Relaxed structures: amorphous SiO2/HfO2 with an oxide layer of 75% Pa and 25% Li

Each slab has the added oxide between SiO2 below and HfO2 above. Learned potentials melted, quenched and relaxed it. DFT then relaxed only its middle, for up to 12 steps.

A slab (Hf24Li2O112Pa6Si24), relaxed in r2SCAN:
168
Lattice="10.5 0 0 0 10.5 0 0 0 29" pbc="T T F"
O 4.976 3.59 5.129
O 7.311 4.863 5.18
O 5.118 6.359 5.189
O 6.064 8.851 5.241
O 5.819 0.955 5.33
O 8.697 2.614 5.435
O 8.28 0.032 5.461
O 0.345 1.408 5.507
O 3.318 1.573 5.607
Si 5.746 4.946 5.645
O 3.46 8.271 5.844
Si 4.845 2.131 5.881
O 9.864 5.05 5.938
Si 5.002 7.804 5.919
Si 6.719 10.214 5.866
Si 9.296 1.217 6.011
Si 8.514 4.124 5.992
Si 1.825 1.175 6.185
O 1.703 10.051 6.191
O 1.164 7.209 6.396
Si 2.095 8.552 6.671
Si 0.31 5.913 6.97
O 5.679 4.941 7.278
O 5.481 2.404 7.391
O 1.847 2.175 7.473
O 7.958 3.794 7.489
O 5.318 7.782 7.519
O 6.62 9.999 7.503
O 9.252 0.925 7.64
O 1.253 4.799 7.702
Si 6.4 3.652 7.962
O 9.771 6.56 7.995
O 2.117 8.838 8.269
Si 1.799 3.466 8.451
Si 5.643 9.071 8.452
O 8.858 8.914 8.669
O 4.357 10.012 8.77
Si 9.098 10.492 8.929
Si 9.275 7.43 9.271
O 6.625 4.019 9.544
Si 3.155 9.089 9.458
O 2.97 3.666 9.575
O 0.663 3.155 9.662
O 8.008 0.773 9.837
O 6.353 8.742 9.84
O 10.446 0.037 9.879
O 8.105 6.463 9.898
O 3.839 7.736 10.006
O 10.484 7.883 10.309
Si 7.038 5.32 10.477
O 5.61 6.018 10.741
O 2.209 9.586 10.661
Si 1.813 3.544 10.813
Si 0.591 9.331 10.802
Li 10.462 1.792 10.991
Si 4.562 7.073 11.307
Si 7.829 0.488 11.427
O 1.528 5.006 11.434
Si 6.39 9.198 11.401
O 6.194 0.329 11.641
O 8.003 9.322 11.732
O 1.779 2.397 11.906
O 7.625 4.819 11.893
O 5.385 8.22 12.16
O 8.929 1.249 12.27
O 3.472 6.473 12.282
O 0.378 9.635 12.352
Si 2.244 5.571 12.785
Li 2.234 9.618 13.298
O 3.224 0.706 13.415
Si 7.596 4.799 13.529
O 2.833 4.307 13.596
O 1.155 6.418 13.648
Hf 9.914 0.185 13.811
O 8.421 3.473 14.018
O 8.544 6.02 14.11
Pa 2.538 2.264 14.155
O 6.136 4.631 14.15
O 3.246 8.374 14.187
O 0.176 2.105 14.266
O 9.265 8.873 14.649
O 1.058 10.326 14.879
O 4.758 2.255 15.098
Pa 10.223 6.839 15.139
O 8.561 0.808 15.322
O 4.739 6.224 15.543
O 5.982 9.36 15.7
Pa 9.297 2.909 15.76
Hf 5.11 4.263 15.871
O 0.13 4.675 15.885
Pa 3.977 8.034 15.872
O 3.047 4.109 16.241
O 3.376 10.401 16.316
Hf 5.15 0.742 16.398
Pa 8.101 9.396 16.443
O 1.51 8.109 16.527
O 7.34 3.878 16.612
O 1.426 2.026 16.678
O 9.022 7.381 16.667
Hf 1.407 0.024 16.781
Hf 1.514 3.971 17.43
O 9.925 10.225 17.508
O 6.911 0.326 17.555
O 4.943 2.304 17.631
O 9.906 2.999 17.934
O 5.517 4.98 17.916
O 3.529 6.914 17.894
Si 7.055 4.432 18.146
O 0.598 5.904 18.297
O 4.73 9.7 18.396
Hf 1.702 7.581 18.484
O 7.965 5.671 18.672
O 1.645 9.645 18.749
O 8.134 8.788 18.822
O 2.735 4.195 19.037
O 7.304 3.227 19.207
Hf 6.574 9.932 19.399
Pa 4.296 2.831 19.528
Hf 9.799 9.874 19.543
O 2.88 1.321 19.588
Hf 9.582 6.096 19.644
Hf 4.481 6.46 19.656
Hf 9.152 2.534 19.759
O 8.182 0.671 19.85
Hf 3.435 9.934 19.857
O 2.951 7.841 20.107
O 0.037 7.929 20.057
O 0.116 1.089 20.228
O 5.672 7.981 20.189
O 5.351 0.856 20.295
O 10.193 4.362 20.276
O 5.224 4.656 20.341
O 4.133 2.742 21.877
O 9.384 2.738 21.876
O 4.135 6.235 21.872
O 9.383 6.24 21.872
O 4.133 9.751 21.869
O 9.381 9.75 21.868
O 1.408 2.74 22.075
O 6.659 2.737 22.066
O 1.405 6.237 22.069
O 6.657 6.233 22.072
O 1.406 9.741 22.065
O 6.655 9.736 22.069
Hf 0.29 0.99 22.36
Hf 5.54 0.987 22.358
Hf 0.292 4.486 22.363
Hf 5.54 4.483 22.363
Hf 0.293 7.99 22.356
Hf 5.545 7.985 22.359
Hf 2.876 2.738 23.463
Hf 8.123 2.734 23.458
Hf 2.878 6.237 23.454
Hf 8.128 6.234 23.457
Hf 2.877 9.742 23.453
Hf 8.128 9.739 23.454
O 4.166 0.99 23.831
O 9.415 0.986 23.833
O 4.168 4.489 23.835
O 9.415 4.489 23.831
O 4.17 7.991 23.824
O 9.42 7.991 23.825
O 1.724 0.987 23.887
O 6.972 0.987 23.883
O 1.727 4.491 23.889
O 6.976 4.482 23.888
O 1.731 7.989 23.877
O 6.981 7.985 23.884

A slab (Hf24Li2O112Pa6Si24), relaxed in r2SCAN:
168
Lattice="10.5 0 0 0 10.5 0 0 0 30" pbc="T T F"
O 4.485 0.013 5.062
O 4.401 7.62 5.125
O 4.502 2.638 5.609
O 2.312 8.982 5.702
Si 3.951 9.093 5.661
O 3.802 5.15 5.804
Si 5.057 1.201 6.059
O 6.688 1.162 6.224
O 2.048 3.235 6.436
Si 4.222 6.594 6.405
Si 3.596 3.694 6.453
O 0.42 6.954 6.839
Si 1.615 8.083 6.911
O 8.996 0.065 7.111
O 10.227 4.294 7.062
O 5.656 6.439 7.148
O 4.698 9.013 7.125
O 8.428 6.353 7.337
O 2.917 7.122 7.32
Si 7.608 0.792 7.54
Si 0.862 3.185 7.537
O 4.47 0.941 7.576
Si 9.959 5.845 7.578
O 0.477 1.61 7.72
O 0.916 9.347 7.712
Si 10.395 0.1 7.973
O 4.059 3.789 8
Si 6.963 6.134 8.04
O 6.933 4.547 8.331
Si 5.059 10.08 8.273
O 8.03 2.126 8.412
O 6.671 10.283 8.439
O 1.39 3.783 8.963
Si 7.013 3.176 9.13
O 10.233 5.761 9.205
O 6.898 7.051 9.343
O 5.63 2.43 9.404
Si 4.031 2.873 9.394
O 4.288 9.612 9.601
O 10.389 10.402 9.603
O 3.043 1.699 9.673
Li 2.312 0.133 9.891
Si 0.874 4.939 10.059
O 8.737 8.533 10.543
O 8.285 0.694 10.623
O 7.656 3.349 10.632
O 3.93 3.943 10.65
Si 7.375 7.68 10.747
O 1.743 6.146 10.772
Si 9.362 10.009 10.811
Si 4.654 8.96 11.049
O 3.882 7.561 11.216
O 6.236 8.749 11.191
O 0.254 4.065 11.33
Si 7.756 1.934 11.473
O 1.67 8.828 11.743
Si 2.355 7.322 11.78
O 7.431 6.521 11.866
O 6.381 1.329 12.034
Li 8.565 4.768 11.993
O 4.192 10.042 12.146
Si 3.909 3.889 12.254
O 9.931 10.106 12.303
O 8.696 2.441 12.659
Si 0.926 3.393 12.706
O 4.941 5.052 12.719
O 2.388 4.046 12.805
O 0.882 1.759 12.909
O 4.403 2.545 13.023
O 2.4 6.97 13.331
Hf 1.191 10.092 13.27
Pa 5.19 0.734 13.576
Pa 6.192 6.284 13.793
O 10.422 3.849 13.937
O 8.171 5.463 14.085
O 5.885 8.531 14.102
O 2.927 0.469 14.196
Pa 9.437 1.881 14.541
O 7.139 1.565 14.608
O 10.217 10.486 14.876
O 4.396 6.421 15.044
O 1.569 9 15.048
O 1.156 5.677 15.244
O 9.521 7.561 15.239
O 6.11 4.637 15.411
Hf 2.512 7.125 15.364
Pa 9.697 5.494 15.527
Si 5.711 8.63 15.732
O 4.696 1.58 15.755
O 1.277 2.211 15.816
O 8.6 3.221 15.942
Hf 6.532 2.805 16.087
O 4.148 9.033 16.059
O 6.674 9.874 16.106
Pa 2.91 0.502 16.274
O 6.364 7.278 16.372
Hf 10.324 8.916 16.404
Hf 5.132 5.682 16.978
O 1.194 7.553 17.085
O 8.929 0.012 17.319
Si 1.282 2.97 17.26
O 3.26 6.161 17.303
Si 7.287 10.474 17.478
O 0.875 4.527 17.623
O 6.744 1.5 17.657
O 5.36 3.73 17.66
O 8.726 5.258 17.662
O 2.737 2.518 17.803
O 1.211 10.24 17.791
O 9.214 7.963 17.921
O 10.486 2.321 18
O 3.952 0.322 18.324
Hf 1.667 6.385 18.709
O 6.807 9.543 18.69
Hf 4.602 2.237 18.756
O 5.92 6.219 18.818
Hf 10.02 0.548 19.074
Hf 9.719 3.997 19.097
Pa 8.073 6.829 19.087
O 4.13 8.45 19.389
Hf 2.426 9.661 19.472
O 10.464 5.869 19.727
O 1.431 8.04 19.822
O 9.121 2.111 20.035
O 3.05 5.413 20.009
O 5.793 1.429 20.156
O 9.185 9.735 20.223
Hf 5.478 9.856 20.164
O 8.298 4.971 20.252
O 1.062 0.519 20.513
O 3.766 2.767 20.51
O 0.743 3.528 20.469
Hf 4.628 6.708 20.462
O 6.228 8.129 20.919
O 3.525 10.37 21.045
O 8.727 7.363 21.211
Hf 2.449 4.006 21.536
Hf 10.23 2.207 21.757
O 3.405 7.425 21.798
Hf 9.845 5.715 21.936
Hf 5.085 2.096 22.041
O 5.718 5.889 22.009
Hf 9.682 9.102 22.046
O 5.904 0.072 22.169
O 1.359 5.442 22.314
Hf 2.263 0.351 22.549
O 9.452 3.776 22.595
Hf 7.125 7.394 22.63
O 9.411 0.608 22.691
O 1.51 2.279 22.721
O 4.144 3.903 22.823
O 6.932 2.483 22.886
O 0.977 9.406 22.852
O 10.39 7.317 23.1
Hf 1.982 7.475 23.104
O 8.067 9.074 23.247
O 8.188 5.816 23.336
O 3.979 1.094 23.372
Hf 7.7 0.732 23.807
Hf 4.786 5.616 23.846
O 3.099 9.208 23.804
Hf 5.018 9.659 23.786
Hf 7.825 3.859 24.021
O 5.584 7.687 23.956
O 3.032 6.348 24.348
O 6.17 4.618 24.82
O 8.423 2.203 24.925
O 6.258 0.04 24.976

A slab (Hf24Li2O112Pa6Si24), relaxed in r2SCAN:
168
Lattice="10.5 0 0 0 10.5 0 0 0 29" pbc="T T F"
O 0.985 2.749 5.066
O 1.237 5.369 5.193
O 4.037 5.784 5.264
O 2.121 0.061 5.44
O 10.129 0.573 5.441
O 2.299 7.861 5.418
O 9.185 4.072 5.649
Si 2.515 6.272 5.741
O 8.583 8.67 5.745
Si 1.067 1.28 5.775
O 7.373 2.01 5.828
Si 0.334 4.105 5.763
O 6.572 4.59 5.752
O 6.233 7.219 5.812
Si 5.492 5.781 6.078
Si 7.741 3.559 6.28
Si 1.964 9.177 6.315
O 6.373 9.893 6.285
Si 7.108 8.425 6.444
Si 9.562 9.841 6.354
Si 7.122 0.737 6.843
O 0.416 9.106 6.865
O 1.441 1.63 7.344
O 8.574 0.166 7.37
O 0.587 4.054 7.364
O 2.531 6.176 7.359
O 5.068 5.57 7.638
O 2.905 9.26 7.641
O 7.752 3.458 7.935
O 3.155 3.699 7.909
O 7.347 8.009 8.004
O 6.284 1.317 8.1
Si 1.657 3.068 8.081
Si 3.575 5.255 8.193
Si 7.042 2.456 9.059
O 9.633 8.517 9.334
Si 2.948 9.291 9.271
Si 8.053 8.09 9.419
O 1.238 2.937 9.59
O 3.362 5.621 9.746
O 4.492 8.963 9.696
O 1.795 8.243 9.763
O 5.843 3.268 9.856
O 2.607 0.15 10.133
O 8.055 1.86 10.118
O 7.199 9.296 10.118
O 0.128 6.144 10.189
Si 0.327 7.744 10.176
O 7.939 6.768 10.309
Li 8.533 0.137 10.466
Si 5.698 9.212 10.76
Si 1.055 3.151 11.151
Si 3.272 5.288 11.326
Si 5.913 3.742 11.409
O 10.07 3.633 11.536
O 5.621 0.064 11.605
Pa 9.094 5.541 11.623
Si 2.278 0.54 11.687
O 2.208 4.123 11.685
O 7.341 4.447 11.681
O 10.423 8.076 11.749
O 1.162 1.685 11.791
Li 8.958 1.974 11.816
O 4.729 4.778 11.761
O 5.706 7.944 11.752
O 9.438 0.043 12.16
O 2.757 6.555 12.209
O 3.511 1.124 12.515
O 5.79 2.511 12.458
O 1.617 9.768 12.472
Si 10.458 9.468 12.66
Si 5.107 1.083 12.754
Si 5.636 7.934 13.363
O 10.059 5.938 13.451
O 5.898 6.41 13.835
O 4.12 8.456 13.753
Pa 2.254 7.554 14.001
O 6.748 8.875 14.084
O 0.051 8.911 14.201
O 5.43 0.663 14.262
O 8.329 3.906 14.292
O 3.5 6.084 15.053
O 7.786 1.378 15.32
Si 7.639 2.972 15.41
Pa 9.637 5.358 15.464
O 1.056 6.514 15.565
O 7.947 6.466 15.622
O 0.668 0.911 15.825
O 6.111 3.459 15.831
Pa 6.536 10.141 15.79
Pa 5.861 5.863 15.863
O 2.214 8.848 15.891
O 0.691 3.969 15.963
O 5.334 7.88 16.243
Hf 0.236 9.569 16.191
O 3.027 3.24 16.38
Hf 2.397 5.24 16.529
O 8.733 9.166 16.616
O 8.521 3.546 16.715
O 4.723 10.41 16.77
Hf 1.255 2.293 17.034
Hf 3.732 8.615 17.216
O 4.519 4.97 17.308
Pa 4.678 2.784 17.728
O 9.781 6.506 17.773
O 2.934 6.764 17.843
O 6.903 1.179 17.94
O 6.891 6.327 17.948
O 2.835 1.407 18.028
Hf 8.238 7.909 18.186
O 0.584 9.674 18.186
O 10.169 1.856 18.295
O 1.393 4.603 18.449
O 6.473 8.983 18.353
Hf 8.277 2.658 18.513
O 6.422 3.598 18.857
O 3.507 9.082 19.105
O 3.758 3.633 19.345
Hf 10.342 5.572 19.441
Hf 10.204 0.228 19.594
O 8.8 4.236 19.585
Hf 3.18 5.572 19.558
O 8.648 9.376 19.57
Hf 6.818 10.465 19.577
Hf 3.193 0.347 19.699
Hf 6.841 5.388 19.678
O 5.035 1.07 20.026
O 8.402 1.334 20.137
O 5.011 6.27 20.123
O 8.447 6.705 20.085
O 1.474 6.515 20.22
O 1.415 1.097 20.252
O 3.218 0.069 21.8
O 6.727 0.073 21.797
O 10.228 0.072 21.793
O 3.215 5.321 21.802
O 6.725 5.326 21.797
O 10.222 5.325 21.804
O 3.22 2.593 22
O 6.723 2.597 21.99
O 10.221 2.6 21.991
O 3.23 7.846 21.997
O 6.73 7.849 21.988
O 10.233 7.847 21.996
Hf 1.469 1.479 22.283
Hf 4.973 1.482 22.285
Hf 8.474 1.481 22.279
Hf 1.479 6.73 22.29
Hf 4.979 6.732 22.283
Hf 8.479 6.732 22.284
Hf 3.221 4.064 23.385
Hf 6.724 4.066 23.379
Hf 10.222 4.065 23.385
Hf 3.231 9.315 23.385
Hf 6.732 9.315 23.38
Hf 10.232 9.318 23.381
O 8.483 0.106 23.748
O 1.474 0.104 23.754
O 4.976 0.106 23.753
O 1.467 2.913 23.812
O 4.975 2.917 23.81
O 8.471 2.916 23.808
O 1.473 5.354 23.762
O 4.972 5.356 23.751
O 8.47 5.358 23.757
O 1.484 8.162 23.817
O 4.986 8.165 23.811
O 8.479 8.165 23.809

A slab (Hf24Li2O112Pa6Si24), relaxed in r2SCAN:
168
Lattice="10.5 0 0 0 10.5 0 0 0 29" pbc="T T F"
O 5.09 1.649 5.236
O 3.092 10.142 5.219
O 2.459 2.173 5.252
O 7.808 2.2 5.501
O 2.63 7.328 5.526
Si 3.602 1.123 5.721
O 10.441 2.784 5.816
O 6.095 4.151 5.763
O 2.141 4.635 5.909
O 9.418 0.23 5.979
Si 6.279 2.517 5.953
O 0.182 6.115 5.971
Si 1.507 3.139 6.148
Si 3.26 8.761 6.069
Si 9.194 1.832 6.278
Si 1.749 6.162 6.302
O 4.846 8.746 6.293
O 8.343 5.433 6.409
O 9.32 8.074 6.536
O 6.265 6.781 6.708
Si 6.777 5.261 6.753
O 7.219 9.412 6.831
Si 9.443 6.507 6.907
Si 8.832 9.543 6.932
Si 6.088 8.315 7.199
O 3.617 1.126 7.352
O 2.619 8.9 7.547
O 6.202 2.205 7.552
O 1.699 2.822 7.743
O 8.988 1.961 7.902
O 1.749 6.509 7.909
O 6.53 4.688 8.253
Si 3.077 2.262 8.379
O 9.324 9.931 8.431
O 4.138 3.494 8.479
O 9.465 6.393 8.539
Si 5.746 3.326 8.63
Si 2.61 7.685 8.621
O 5.972 8.357 8.831
O 3.969 6.852 8.935
Si 8.736 0.82 9.111
O 7.24 0.277 9.651
O 2.757 1.434 9.746
Si 9.193 7.254 9.943
Si 5.199 7.451 9.921
O 8.064 8.361 9.928
O 2.36 8.354 10.017
O 5.842 2.76 10.145
O 9.475 1.417 10.395
O 5.934 6.167 10.574
Si 7.003 9.422 10.572
O 0.004 7.855 10.709
O 5.524 8.695 11.003
O 8.591 6.311 11.125
O 10.345 4.368 11.212
Si 2.336 1.054 11.268
Si 1.39 8.537 11.263
O 7.454 4.157 11.418
O 1.519 10.131 11.515
Si 7.144 5.756 11.592
Si 6.28 3.029 11.671
O 1.342 2.195 11.845
Li 10.222 6.008 12.019
Pa 9.718 2.821 12.059
O 7.592 9.74 12.064
O 7.191 1.804 12.226
O 3.564 1.315 12.293
O 1.883 7.606 12.472
O 5.342 3.61 12.829
O 2.741 5.008 12.892
Si 7.634 0.477 13.084
O 6.801 6.106 13.12
O 9.184 0.881 13.47
Si 1.961 6.306 13.483
Pa 2.844 2.925 13.651
O 0.405 5.864 13.711
O 8.544 4.09 13.881
O 0.43 3.041 14.024
O 6.687 0.273 14.35
Pa 6.634 4.64 14.719
O 1.96 1.136 14.87
O 2.673 6.856 14.857
O 4.402 2.443 14.998
Hf 10.085 4.607 15.155
Pa 0.039 0.914 15.375
O 2.381 4.22 15.437
O 0.58 9.102 15.468
O 5.171 5.832 15.622
Hf 5.6 1.112 15.773
O 6.93 2.742 15.866
O 4.521 9.816 15.874
O 8.306 5.53 15.974
Li 5.449 7.947 15.979
O 9.705 2.847 16.305
O 0.409 6.234 16.256
O 8.966 0.091 16.369
Si 0.284 7.846 16.42
Pa 3.131 5.753 16.611
O 4.139 7.783 17.417
O 9.438 8.022 17.365
Pa 3.13 9.683 17.362
O 6.697 0.789 17.602
O 1.479 0.991 17.627
O 4.163 1.205 17.567
Hf 8.05 2.761 17.627
O 4.186 4.081 17.565
O 1.51 8.031 17.574
O 6.777 4.543 17.79
O 6.901 7.975 17.76
O 1.667 4.386 17.878
Hf 8.121 6.12 18.014
Hf 8.158 9.741 18.062
Hf 2.812 2.704 18.17
O 9.176 4.248 18.438
O 9.081 1.348 18.67
Hf 5.428 7.802 19.222
O 4.378 9.659 19.15
Hf 0.327 0.795 19.346
Hf 5.505 0.976 19.307
Hf 5.418 4.417 19.269
Hf 0.385 4.697 19.348
O 4.38 6.12 19.303
Hf 0.41 7.95 19.343
O 9.616 6.412 19.375
O 9.636 9.557 19.424
O 6.794 2.642 19.628
O 1.341 2.671 19.731
O 4.159 2.657 19.668
O 6.889 6.226 19.744
O 1.666 9.695 19.707
O 1.586 6.291 19.818
O 6.871 9.81 19.754
O 0.442 0.965 21.409
O 5.692 0.96 21.421
O 0.438 4.46 21.409
O 5.687 4.455 21.422
O 0.44 7.962 21.411
O 5.689 7.951 21.422
O 2.971 0.96 21.605
O 8.22 0.958 21.614
O 2.967 4.464 21.607
O 8.214 4.455 21.622
O 2.969 7.962 21.607
O 8.217 7.957 21.617
Hf 1.854 2.711 21.888
Hf 7.103 2.705 21.909
Hf 1.853 6.212 21.89
Hf 7.103 6.206 21.909
Hf 1.854 9.712 21.89
Hf 7.106 9.707 21.904
Hf 4.438 0.958 23.001
Hf 9.695 0.959 23
Hf 4.436 4.459 23.003
Hf 9.695 4.456 23.001
Hf 4.436 7.958 23.003
Hf 9.693 7.958 23
O 0.49 2.711 23.366
O 3.291 2.71 23.417
O 5.733 2.705 23.381
O 8.548 2.705 23.434
O 0.489 6.209 23.367
O 3.29 6.212 23.422
O 5.734 6.204 23.381
O 8.549 6.209 23.431
O 0.488 9.713 23.365
O 3.29 9.71 23.425
O 5.732 9.708 23.372
O 8.547 9.709 23.431

A slab (Hf24Li2O112Pa6Si24), relaxed in r2SCAN:
168
Lattice="10.5 0 0 0 10.5 0 0 0 29" pbc="T T F"
O 4.387 8.602 5.184
O 2.157 7.042 5.324
O 7.006 9.18 5.349
O 1.742 9.541 5.402
O 4.971 0.527 5.594
O 9.665 8.575 5.612
Si 2.89 8.423 5.76
Si 5.517 9.542 5.901
O 5.868 2.868 6.039
O 10.315 5.756 6.004
O 10.125 0.453 6.132
O 2.182 4.626 6.064
O 7.888 6.806 6.108
O 8.047 4.34 6.208
Si 8.16 8.385 6.183
Si 0.329 9.527 6.222
O 3.144 2.26 6.347
Si 1.388 6 6.301
Si 4.702 1.822 6.505
O 0.4 2.81 6.522
Si 8.85 5.644 6.673
Si 1.938 3.24 6.827
Si 7.188 3.207 6.93
Si 9.874 1.693 7.104
O 8.286 2.009 7.086
O 3.113 8.473 7.377
O 5.635 9.435 7.514
O 1.496 6.551 7.833
O 8.072 8.752 7.777
O 0.643 9.047 7.759
O 4.987 1.571 8.098
O 8.966 5.626 8.296
Si 1.843 8.073 8.301
O 1.97 3.516 8.412
O 6.578 3.609 8.4
O 10.328 1.296 8.588
Si 6.776 9.222 8.641
Si 5.531 2.686 9.18
O 7.165 10.481 9.495
O 6.499 7.856 9.552
O 4.383 3.642 9.724
Si 9.325 5.741 9.842
Si 1.357 3.786 9.896
O 2.067 8.33 9.869
O 0.098 4.767 9.975
Si 10.355 1.215 10.19
O 9.638 7.264 10.374
O 6.275 2.129 10.479
O 4.584 6.156 10.496
O 0.89 2.401 10.643
O 0.39 10.259 10.605
Si 7.329 0.956 10.763
O 8.871 1.45 10.789
O 8.117 5.177 10.781
Si 5.635 7.359 10.834
O 2.41 4.505 10.919
Si 4.035 4.683 10.897
Si 1.525 9.232 11.122
O 4.923 8.714 11.274
Si 9.706 7.79 11.938
O 2.614 10.072 11.915
O 6.788 0.252 12.097
O 6.505 6.731 12.168
O 0.815 8.158 12.186
Si 7.814 5.649 12.315
O 4.573 4.298 12.363
O 8.953 9.114 12.409
O 4.424 1.743 12.778
O 9.104 6.541 12.787
Pa 4.554 10.103 12.848
Li 1.614 3.945 12.905
O 7.532 4.485 13.354
O 1.411 5.678 13.388
Si 4.295 3.155 13.519
O 8.622 1.703 13.625
O 3.817 8.125 13.593
Hf 8.01 10.315 13.722
O 6.252 9.115 14.011
O 2.848 3.389 14.227
Pa 2.012 7.114 14.431
Hf 5.598 7.192 14.454
O 5.262 3.416 14.83
O 4.094 5.924 14.753
O 6.618 0.98 14.948
Pa 7.559 2.925 14.991
O 4.104 10.49 14.968
O 7.313 6.597 15.411
O 10.419 7.223 15.575
O 8.317 9.406 15.571
Hf 3.51 4.38 15.974
O 2.279 8.756 15.993
O 9.017 2.237 16.117
O 5.186 8.097 16.156
Si 3.092 10.188 16.188
O 2.099 5.81 16.337
Hf 6.145 10.025 16.27
O 1.927 0.775 16.4
Li 0.127 10.286 16.423
Pa 8.729 7.49 16.705
O 4.216 10.287 17.399
O 4.601 5.112 17.531
O 3.005 3.193 17.582
O 7.205 3.424 17.607
O 7.116 0.667 17.672
O 10.328 8.75 17.7
O 6.996 8.697 17.777
O 10.297 0.759 17.975
O 0.014 3.268 17.983
Pa 1.476 7.254 18.003
Hf 1.524 1.879 18.1
Hf 8.649 2.053 18.148
Pa 5.408 7.081 18.211
O 7.31 6.109 18.332
O 10.123 6.123 18.274
O 3.433 8.015 18.384
Hf 3.626 4.283 19.345
Hf 6.825 4.393 19.337
O 1.967 5.6 19.29
O 1.979 0.395 19.356
Hf 0.141 4.54 19.449
Hf 10.289 9.844 19.494
Hf 3.754 9.896 19.477
Hf 7.032 10.014 19.489
O 5.284 0.491 19.768
O 8.64 0.734 19.798
O 8.698 3.543 19.819
O 5.136 5.73 19.83
O 1.766 3.151 19.896
O 5.233 3.196 19.861
O 1.358 8.372 19.859
O 5.394 8.488 19.91
O 8.713 8.634 19.919
O 3.473 4.389 21.565
O 6.975 4.385 21.564
O 10.473 4.388 21.563
O 3.48 9.634 21.56
O 6.974 9.637 21.562
O 10.481 9.639 21.559
O 3.476 1.861 21.75
O 6.971 1.86 21.755
O 10.474 1.863 21.757
O 3.474 7.109 21.761
O 6.978 7.107 21.752
O 10.47 7.111 21.758
Hf 1.725 2.978 22.043
Hf 5.223 2.98 22.045
Hf 8.722 2.978 22.046
Hf 1.723 8.225 22.043
Hf 5.227 8.226 22.044
Hf 8.723 8.228 22.043
Hf 3.477 0.39 23.142
Hf 6.973 0.392 23.146
Hf 10.475 0.39 23.143
Hf 6.974 5.641 23.147
Hf 10.469 5.64 23.149
Hf 3.471 5.639 23.15
O 1.721 4.344 23.519
O 5.221 4.348 23.52
O 8.722 4.348 23.519
O 1.728 9.594 23.514
O 5.228 9.597 23.517
O 8.728 9.601 23.511
O 1.728 1.536 23.567
O 5.222 1.541 23.573
O 8.722 1.54 23.572
O 1.718 6.786 23.573
O 5.227 6.789 23.571
O 8.72 6.792 23.578
